Relaxed structures from a DFT study of the 180° domain wall on (10-10) in wurtzite Al0.583Y0.417N

They can include metastable forms and reference structures, such as a clean host or a free molecule. Learned potentials proposed many of the starting structures, and made any amorphous part.

The alloy with the wall at one place (Al63N108Y45), relaxed in r2SCAN+rVV10:
216
Lattice="10.39 0 0 0 10.2293 0 -0.212 1.6998 26.5062" pbc="T T T"
N 2.9 2.598 0.699
N 2.59 9.06 0.829
N 8.089 9.088 0.762
N 7.906 2.726 0.948
Al 4.782 2.519 0.99
N 8.184 5.699 0.967
Y 10.316 9.092 0.953
Al 4.594 9.232 1.017
Al 9.838 2.671 1.058
Al 4.76 5.938 1.133
Al 10.043 5.789 1.207
N 2.9 6.101 1.21
Y 7.39 0.701 1.712
N 10.369 0.978 1.736
N 5.018 0.741 1.798
Y 2.291 0.84 1.791
Y 2.216 4.216 1.933
Al 7.369 4.258 1.902
N 5.386 4.231 1.967
Y 7.445 7.467 2.027
N 5.204 7.63 1.974
N 0.001 4.163 2.08
Al 2.269 7.58 2.084
N 0.312 7.247 2.268
N 7.889 4.466 3.763
Y 10.055 0.644 3.937
N 3.014 4.177 3.918
Al 4.882 4.248 3.899
Al 9.803 4.288 3.911
Al 4.798 7.556 3.88
N 2.918 7.864 3.869
N 7.774 0.471 3.991
N 2.405 0.649 4.007
Y 4.817 0.634 3.994
Al 9.98 7.374 4.09
N 8.107 7.464 4.17
N 5.583 8.948 4.778
Y 7.51 2.566 4.902
N 5.229 2.655 4.862
N 10.222 2.676 4.885
Y 2.304 5.937 4.891
N 5.35 5.897 4.897
Al 7.34 5.906 4.928
Al 7.435 9.034 4.924
Al 2.109 9.258 4.909
Y 2.146 2.555 5.04
N 0.045 5.743 4.959
N 0.234 8.929 5.012
N 2.734 9.47 6.695
N 7.913 5.767 6.81
Al 9.826 5.842 6.775
N 7.924 8.91 6.792
Al 9.885 8.981 6.792
Y 4.972 9.115 6.868
Y 4.734 2.609 7.038
N 3.02 5.528 6.969
Al 4.902 5.761 6.957
N 7.902 2.682 7.062
Y 10.113 2.537 7.184
N 2.316 2.422 7.35
N -0.003 7.416 7.6
Y 2.214 7.518 7.737
Al 2.02 0.55 7.832
N 5.483 0.746 7.813
Al 7.43 7.331 7.774
Y 7.698 0.66 7.893
Al 2.028 4.281 7.921
Al 7.416 4.259 7.893
N 0.116 4.55 7.935
N 0.009 10.514 7.928
N 5.543 4.37 8.013
N 5.482 7.259 7.955
N 2.035 4.382 9.742
N 2.281 10.644 9.732
N 7.582 4.141 9.832
Al 0.154 4.258 9.823
Al 5.65 7.348 9.837
N 7.661 7.321 9.787
Y 10.223 7.48 9.834
N 2.058 7.673 9.847
Al 0.277 10.805 9.847
Y 5.191 0.741 9.943
Al 5.655 4.266 9.891
N 7.397 0.916 10.057
N 10.058 2.409 10.262
Y 2.684 2.518 10.533
Al 8.091 2.516 10.626
N 4.82 8.855 10.675
Al 2.782 9.092 10.721
N 4.94 2.808 10.788
N 5.186 5.831 10.81
Al 8.026 5.637 10.857
Y 2.92 5.976 10.857
Y 7.897 9.325 11.026
N 9.934 5.568 11.058
N 10.105 9.482 11.055
N 1.992 2.549 12.558
Y 10.243 2.513 12.609
Al 5.541 2.623 12.575
N 7.407 5.572 12.643
N 2.369 9.019 12.629
N 7.751 2.506 12.692
Al 5.525 5.689 12.676
Al 0.309 9.189 12.826
Al 0.209 5.88 12.856
N 2.063 5.962 12.885
Y 5.103 9.198 12.896
N 7.338 9.483 13.16
N 4.739 1.131 13.369
N 5.003 4.116 13.543
Al 8.11 4.189 13.736
Al 2.766 7.441 13.71
N 10.109 7.595 13.707
Y 2.531 11.039 13.657
Y 2.724 4.125 13.835
N 4.808 7.135 13.779
Y 7.902 7.414 13.751
Al 8.074 11.083 13.798
N 10.018 4.401 13.878
N 10.158 10.776 13.884
N 2.063 7.649 15.402
Y 5.27 1.108 15.543
N 7.486 1.137 15.558
N 7.758 4.253 15.636
Al 5.338 7.505 15.61
Al 0.236 7.628 15.578
Al 0.077 4.186 15.708
Y 5.53 4.473 15.678
Al 0.251 11.109 15.717
N 7.278 7.27 15.824
N 2.178 1.126 15.868
N 1.961 4.027 15.948
N 4.865 9.25 16.108
N 9.919 2.478 16.447
Y 7.998 9.325 16.465
Al 8.048 2.614 16.562
Y 2.563 9.35 16.646
Al 8.153 5.825 16.677
N 10.146 5.986 16.684
N 4.591 6.202 16.663
N -0.025 9.352 16.714
Y 2.432 5.951 16.8
Al 2.754 2.625 16.901
N 4.639 2.829 16.923
N 7.367 5.678 18.377
Y 5.128 9.19 18.403
N 7.362 2.645 18.458
N 7.32 9.236 18.511
Y 0.096 2.462 18.586
Al 5.325 2.514 18.651
Y 5.155 5.688 18.706
Al 0.211 5.919 18.668
Al 0.358 9.219 18.722
N 2.279 2.49 18.794
N 2.308 9.219 18.939
N 2.185 5.781 19.098
Al 7.902 4.237 19.437
N 9.785 4.416 19.407
N 10.155 7.574 19.41
N 4.69 11.111 19.35
Y 7.954 7.448 19.585
Al 2.761 11.037 19.642
Y 7.929 10.972 19.633
N 4.669 7.532 19.738
Al 2.843 4.016 19.849
N 10.201 10.725 19.75
N 4.729 3.814 19.905
Al 2.763 7.525 19.887
N 7.337 4.444 21.347
Y 0.129 4.201 21.501
Al 5.353 4.178 21.64
Al 0.316 10.985 21.6
N 2.374 11.08 21.607
Y 5.061 11.057 21.565
N 2.347 4.067 21.689
Y 0.072 7.602 21.691
N 7.266 10.777 21.705
N 2.346 7.556 21.775
Y 5.387 7.579 21.758
N 7.777 7.602 21.914
N 9.926 2.297 22.358
N 4.641 5.668 22.458
Al 2.793 5.756 22.554
Al 8.021 5.811 22.611
Al 2.722 9.352 22.598
Al 8.117 9.392 22.646
Y 7.689 2.519 22.661
Al 2.906 2.557 22.694
N 4.547 9.31 22.723
N 10.058 9.525 22.654
N 4.97 2.677 22.879
N 9.909 5.78 22.917
N 7.365 5.548 24.337
N 2.229 5.627 24.409
Al 0.25 9.454 24.445
N 7.573 9.486 24.431
N 2.137 9.608 24.375
N 2.322 2.5 24.511
Y 0.092 2.633 24.531
Al 0.285 5.832 24.644
Y 5.201 5.795 24.593
Y 5.364 9.438 24.727
Al 5.398 2.5 24.814
N 7.386 2.477 24.942
Y 8.121 7.482 25.294
N 9.962 10.916 25.309
Al 2.872 4.095 25.382
Al 8.074 10.977 25.434
Al 2.724 11.082 25.395
N 0.03 7.646 25.526
Y 2.468 7.697 25.524
Al 7.916 4.248 25.557
N 4.781 3.998 25.659
N 9.839 4.512 25.684
N 4.595 11.24 25.68
N 4.823 7.615 25.797

The alloy with the wall at one place (Al63N108Y45), relaxed in r2SCAN+rVV10:
216
Lattice="10.39 0 0 0 10.2293 0 -0.212 1.6998 26.5062" pbc="T T T"
N 2.895 2.572 0.694
N 2.579 9.06 0.83
N 8.073 9.079 0.764
N 7.893 2.724 0.944
Al 4.776 2.51 0.993
N 8.174 5.695 0.983
Y 10.3 9.077 0.964
Al 4.585 9.233 1.023
Al 9.821 2.668 1.061
Al 4.749 5.929 1.139
Al 10.024 5.782 1.247
N 2.889 6.099 1.206
Y 7.391 0.698 1.722
N 10.339 0.968 1.743
N 5.019 0.737 1.805
Y 2.266 0.833 1.8
Y 2.198 4.202 1.901
Al 7.355 4.249 1.912
N 5.377 4.217 1.979
Y 7.422 7.463 2.034
N 5.185 7.625 1.981
N -0.015 4.152 2.097
Al 2.267 7.579 2.082
N 0.306 7.235 2.295
N 7.877 4.446 3.773
N 2.994 4.161 3.875
Al 4.856 4.234 3.914
Al 9.786 4.266 3.93
Al 4.781 7.545 3.889
N 2.905 7.861 3.865
N 7.744 0.468 4.021
N 2.385 0.626 4.014
Y 4.798 0.624 3.997
Y 10.033 0.644 3.957
Al 9.946 7.369 4.113
N 8.08 7.454 4.174
Y 2.242 5.923 4.825
N 5.559 8.942 4.788
N 5.16 2.642 4.933
Y 7.46 2.566 4.925
N 10.237 2.672 4.894
N 5.358 5.885 4.897
Al 7.351 5.889 4.948
Al 7.412 9.013 4.947
Al 2.071 9.233 4.916
Y 2.168 2.539 5.042
N -0.002 5.727 4.994
N 0.187 8.924 5.024
N 2.677 9.411 6.7
N 3.002 5.477 6.844
N 7.921 5.758 6.839
Al 9.85 5.839 6.833
N 7.872 8.855 6.827
Al 9.849 8.959 6.823
Al 4.882 5.734 6.9
Y 4.926 9.123 6.864
Y 4.671 2.594 7.13
N 7.914 2.681 7.059
Y 10.138 2.544 7.172
N 2.199 2.344 7.347
N 0.09 7.42 7.61
Y 7.615 0.658 7.845
Al 7.324 7.283 7.847
Y 2.303 7.446 7.758
N 5.428 0.722 7.904
Al 2.116 4.243 7.914
Al 7.415 4.243 7.925
N 10.295 10.526 7.945
Al 1.922 10.693 7.868
N 5.586 4.384 7.997
N 5.312 7.249 7.997
N 0.225 4.569 8.095
N 3.102 4.181 9.46
N 2.581 10.519 9.649
N 7.885 7.174 9.677
N 7.95 4.138 9.79
Al 9.86 4.155 9.834
Al 4.936 4.257 9.753
Y 10.084 7.303 9.779
Al 9.877 0.651 9.852
Al 4.809 7.372 9.854
N 2.72 7.574 9.901
N 7.936 0.868 10.023
Y 4.851 10.805 9.979
Y 2.197 2.375 10.301
N -0.014 2.401 10.367
Al 7.349 2.549 10.727
N 5.438 2.686 10.681
Al 7.322 5.682 10.727
N 5.419 8.841 10.796
Al 2.038 9.125 10.777
Y 2.429 5.668 10.924
N 5.304 5.79 10.87
Y 7.604 9.11 10.894
N 0.188 5.455 11.002
N -0.03 9.348 10.956
N 2.857 2.578 12.406
Al 4.812 2.599 12.451
N 8.027 5.521 12.5
N 7.759 2.506 12.628
N 2.54 8.998 12.582
Y 9.976 2.496 12.669
Al 9.929 5.666 12.731
Al 4.876 5.79 12.795
Y 4.809 8.921 12.906
Al 9.94 9.355 12.885
N 2.997 6.064 13.031
N 7.978 9.506 13.105
N 5.203 0.929 13.275
N 5.319 4.082 13.515
Al 7.328 4.103 13.525
Y 2.419 10.975 13.547
Al 7.196 0.965 13.564
Al 1.949 7.524 13.583
N 10.278 7.504 13.597
Y 7.795 7.346 13.805
N 0.189 10.861 13.817
Y 2.437 4.147 13.928
N 0.177 4.33 13.851
N 5.588 7.091 13.899
N 7.279 1.285 15.437
N 1.949 7.682 15.408
N 7.721 4.37 15.501
Y 5.08 1.171 15.558
Al 0.112 4.229 15.725
Y 5.481 4.554 15.724
Al 0.132 7.637 15.657
Al 5.555 7.584 15.705
Al 0.36 11.191 15.663
N 2.339 1.207 15.813
N 7.534 7.47 15.979
N 1.988 4.089 16.114
N 4.878 9.284 16.095
N 9.891 2.502 16.365
Al 8.002 2.691 16.423
Y 8.037 9.582 16.423
Y 2.565 9.364 16.603
Al 8.182 5.867 16.682
N 10.148 5.973 16.696
N 4.662 6.337 16.706
N -0.003 9.473 16.691
Y 2.492 6.052 16.808
Al 2.794 2.684 16.981
N 4.653 2.928 16.981
N 7.396 2.683 18.411
N 7.367 5.694 18.369
Y 5.145 9.239 18.398
Y 0.076 2.492 18.535
N 7.335 9.356 18.488
Al 5.364 2.552 18.668
Al 0.247 5.935 18.668
Al 0.376 9.275 18.71
N 2.26 2.502 18.822
Y 5.162 5.722 18.751
N 2.327 9.251 18.907
N 2.219 5.817 19.099
Al 7.919 4.264 19.426
N 9.807 4.436 19.403
N 10.181 7.612 19.364
N 4.698 11.152 19.351
Y 7.971 7.527 19.494
Al 2.766 11.062 19.645
N 10.215 10.77 19.746
Y 7.939 11.039 19.655
N 4.693 7.588 19.753
N 4.736 3.833 19.922
Al 2.85 4.033 19.857
Al 2.782 7.564 19.891
N 7.347 4.439 21.34
Y 0.133 4.195 21.503
Al 0.325 11 21.601
N 2.381 11.089 21.609
Y 5.06 11.064 21.572
N 2.351 4.083 21.692
Al 5.361 4.189 21.651
Y 0.061 7.61 21.663
N 7.262 10.789 21.721
N 2.341 7.577 21.769
Y 5.424 7.602 21.765
N 7.807 7.611 21.855
N 9.927 2.299 22.376
N 4.648 5.691 22.448
Al 2.797 5.776 22.548
Al 8.033 5.82 22.587
Al 2.723 9.358 22.601
Al 8.127 9.397 22.637
N 10.065 9.531 22.643
Y 7.689 2.529 22.675
Al 2.908 2.569 22.695
N 4.55 9.316 22.736
N 4.97 2.689 22.885
N 9.918 5.788 22.903
N 7.367 5.555 24.318
N 2.235 5.633 24.407
Al 0.246 9.452 24.44
N 7.578 9.472 24.426
N 2.133 9.616 24.375
N 2.321 2.503 24.508
Y 0.09 2.631 24.546
Al 0.286 5.838 24.634
Y 5.199 5.799 24.59
Y 5.368 9.439 24.739
Al 5.395 2.501 24.82
N 7.384 2.474 24.95
Y 8.126 7.476 25.308
N 9.957 10.909 25.317
Al 2.873 4.096 25.378
Al 8.071 10.97 25.434
Al 2.721 11.086 25.395
N 0.03 7.648 25.507
Y 2.465 7.704 25.519
Al 7.909 4.253 25.552
N 4.783 4.003 25.661
N 9.833 4.522 25.685
N 4.59 11.242 25.686
N 4.823 7.612 25.806

The alloy with the wall at one place (Al63N108Y45), relaxed in r2SCAN+rVV10:
216
Lattice="10.39 0 0 0 10.2293 0 -0.212 1.6998 26.5062" pbc="T T T"
N 2.892 2.583 0.687
N 2.577 9.056 0.824
N 8.075 9.083 0.795
Al 4.774 2.513 0.981
N 7.89 2.719 0.959
N 8.181 5.69 0.991
Y 10.297 9.079 0.988
Al 4.584 9.226 1.012
Al 9.82 2.666 1.07
Al 4.751 5.927 1.128
Al 10.04 5.781 1.222
N 2.892 6.096 1.2
Y 7.384 0.699 1.738
N 5.012 0.737 1.794
Y 2.271 0.834 1.784
N 10.347 0.973 1.75
Y 2.202 4.206 1.908
Al 7.358 4.252 1.915
N 5.38 4.223 1.973
Y 7.419 7.453 2.034
N 5.184 7.623 1.969
N -0.01 4.155 2.095
Al 2.272 7.578 2.072
N 0.318 7.229 2.291
N 7.882 4.471 3.773
N 3.004 4.186 3.883
Al 4.866 4.258 3.903
Al 9.792 4.29 3.925
Al 4.786 7.562 3.873
N 2.912 7.879 3.856
N 7.756 0.497 4.029
N 2.393 0.65 3.997
Y 4.8 0.653 3.986
Y 10.039 0.669 3.958
Al 9.956 7.384 4.102
N 8.093 7.477 4.169
Y 2.25 5.947 4.826
N 5.572 8.964 4.757
Y 7.478 2.595 4.925
N 5.182 2.671 4.91
N 10.238 2.699 4.896
N 5.368 5.911 4.889
Al 7.361 5.916 4.946
Al 7.424 9.039 4.932
Al 2.081 9.258 4.897
Y 2.16 2.56 5.026
N 0.007 5.748 4.994
N 0.2 8.944 5.009
N 2.691 9.461 6.679
N 7.932 5.799 6.836
Al 9.859 5.882 6.827
N 7.885 8.895 6.811
Al 9.86 8.996 6.805
Y 4.942 9.162 6.828
N 3.014 5.526 6.851
Al 4.894 5.779 6.89
Y 4.676 2.653 7.089
N 7.936 2.734 7.06
Y 10.155 2.599 7.181
N 2.209 2.395 7.323
N 0.1 7.465 7.601
Y 2.312 7.502 7.741
Al 1.933 0.517 7.846
Y 7.641 0.703 7.82
N 5.453 0.779 7.828
Al 7.335 7.329 7.832
Al 2.128 4.284 7.915
Al 7.425 4.29 7.927
N 10.309 10.567 7.921
N 5.596 4.426 7.986
N 5.329 7.298 7.969
N 0.239 4.635 8.109
N 3.109 4.208 9.461
N 2.586 10.571 9.623
Al 4.944 4.298 9.741
N 7.902 7.223 9.659
Al 9.908 0.689 9.827
N 7.956 4.19 9.805
Al 9.872 4.203 9.834
Y 10.096 7.324 9.767
Al 4.818 7.436 9.818
Y 4.863 0.639 9.881
N 2.739 7.639 9.883
N 7.967 0.929 9.999
N 0.028 2.445 10.312
Y 2.245 2.41 10.338
Al 7.343 2.59 10.721
N 5.431 2.711 10.669
Al 7.318 5.751 10.722
N 5.45 8.929 10.717
N 5.303 5.857 10.817
Al 2.045 9.183 10.766
Y 2.428 5.727 10.889
Y 7.643 9.168 10.867
N 0.186 5.48 11.05
N -0.016 9.369 10.951
N 2.883 2.606 12.466
Al 4.858 2.65 12.479
N 8.018 5.66 12.515
N 7.799 2.565 12.62
Y 9.964 2.565 12.581
N 2.56 9.089 12.569
Al 4.855 5.849 12.724
Al 9.915 5.784 12.775
Y 4.837 9.127 12.8
Al 9.967 9.349 12.914
N 2.957 6.034 12.995
N 8.008 9.522 13.072
N 5.383 1.054 13.386
N 5.445 4.189 13.373
Al 7.356 4.175 13.515
Al 7.339 1.008 13.622
Al 2.087 7.592 13.64
Y 2.304 11.037 13.623
N 0.038 7.554 13.746
N 5.46 7.252 13.765
Y 7.634 7.426 13.816
N 0.093 10.936 13.81
Y 2.207 4.199 13.885
N -0.031 4.374 13.901
N 2.829 7.788 15.355
N 7.904 1.246 15.514
Al 4.753 7.627 15.452
Al 9.851 1.031 15.553
Y 4.992 1.066 15.623
Y 5.059 4.313 15.57
N 7.787 4.322 15.613
Al 9.829 4.331 15.695
N 2.767 1.156 15.775
Al 10 7.471 15.799
N 8.166 7.313 15.935
N 2.889 4.092 15.978
N 5.363 9.239 16.128
N 0.118 2.623 16.388
Y 7.691 9.372 16.53
N 5.226 6.236 16.588
Y 2.126 9.48 16.565
Al 2.112 2.603 16.749
Al 7.432 2.711 16.691
N 0.19 5.874 16.684
Al 7.271 5.9 16.678
Y 2.446 6.031 16.749
N 10.233 9.419 16.697
N 5.583 2.729 16.961
Y 4.981 9.139 18.376
N 7.262 5.574 18.49
Y -0.147 2.443 18.613
Al 0.305 5.864 18.641
N 7.191 9.136 18.626
N 2.142 2.458 18.719
N 7.666 2.543 18.668
Y 5.056 5.615 18.733
Al 5.44 2.432 18.756
Al 0.303 9.203 18.761
N 2.277 9.214 18.848
N 2.278 5.731 19.038
N 4.646 11.088 19.35
N 10.212 7.521 19.381
Al 7.936 4.226 19.547
N 9.811 4.465 19.471
Y 7.989 7.354 19.54
Al 2.71 11.046 19.589
N 4.582 7.479 19.712
Al 2.8 3.936 19.797
N 10.171 10.656 19.814
Y 7.912 10.807 19.765
N 4.71 3.72 19.913
Al 2.706 7.488 19.867
N 7.321 4.413 21.399
Y 0.128 4.172 21.549
Al 0.307 10.952 21.636
Y 5 11.03 21.574
N 2.35 11.055 21.592
N 2.342 4.041 21.66
Al 5.329 4.143 21.651
N 2.291 7.527 21.75
Y 0.023 7.577 21.691
Y 5.396 7.569 21.692
N 7.195 10.732 21.814
N 7.783 7.574 21.892
N 9.905 2.26 22.386
N 4.633 5.665 22.419
Al 2.783 5.743 22.522
Al 8.003 5.787 22.628
Al 2.688 9.31 22.587
Al 2.882 2.542 22.693
Y 7.665 2.486 22.688
N 4.511 9.251 22.707
Al 8.098 9.347 22.697
N 10.036 9.492 22.689
N 4.937 2.658 22.89
N 9.889 5.766 22.941
N 7.34 5.523 24.349
N 2.225 5.607 24.389
N 2.119 9.585 24.373
N 2.299 2.481 24.509
Al 0.232 9.421 24.475
N 7.565 9.434 24.482
Y 0.066 2.601 24.56
Y 5.177 5.784 24.567
Al 0.277 5.811 24.654
Y 5.348 9.411 24.706
Al 5.38 2.479 24.821
N 7.37 2.448 24.965
Y 8.11 7.435 25.325
N 9.945 10.884 25.343
Al 2.862 4.077 25.371
Al 2.709 11.061 25.391
Y 2.463 7.676 25.516
Al 8.055 10.945 25.465
Al 7.893 4.227 25.569
N 0.027 7.619 25.553
N 4.771 3.989 25.651
N 9.822 4.497 25.696
N 4.581 11.214 25.673
N 4.818 7.595 25.795
